Relaxed surfaces of AsBSe3 (P21/c)

Miller indices refer to the conventional cell with roughly a = 5.8 Å, b = 4.4 Å, c = 21.2 Å, beta = 90.5°. A slab's termination, or an adsorbate's site, needn't be the most stable one. Unless it was free, the lattice is the bulk crystal's, which may come from another functional.

A (100) slab (8 As, 8 B and 24 Se atoms), relaxed in r2SCAN+rVV10:
40
Lattice="4.2937 0 0 0 20.388 0 0 0 23.2102" pbc="T T F"
Se 0.71 2.506 6.904
Se 1.437 12.7 6.904
Se 2.597 5.408 7.115
Se 3.844 15.602 7.115
Se 2.799 9.575 7.303
Se 3.642 19.769 7.303
B 0.329 0.96 7.97
B 1.818 11.154 7.97
As 4.212 6.572 8.549
As 2.229 16.766 8.549
As 2.064 3.633 8.61
As 0.083 13.827 8.61
B 2.462 9.236 9.213
B 3.978 19.43 9.213
Se 0.675 0.611 9.881
Se 1.471 10.805 9.881
Se 0.441 4.797 10.047
Se 1.706 14.991 10.047
Se 2.868 7.688 10.27
Se 3.573 17.882 10.27
Se 0.721 2.774 12.941
Se 1.426 12.968 12.941
Se 2.588 5.665 13.164
Se 3.853 15.859 13.164
Se 2.822 9.85 13.33
Se 3.618 20.044 13.33
B 0.315 1.226 13.998
B 1.831 11.42 13.998
As 4.21 6.828 14.6
As 2.23 17.022 14.6
As 2.065 3.89 14.661
As 0.082 14.084 14.661
B 2.476 9.502 15.241
B 3.965 19.696 15.241
Se 0.652 0.887 15.907
Se 1.495 11.081 15.907
Se 0.45 5.053 16.095
Se 1.697 15.247 16.095
Se 2.857 7.955 16.307
Se 3.584 18.149 16.307
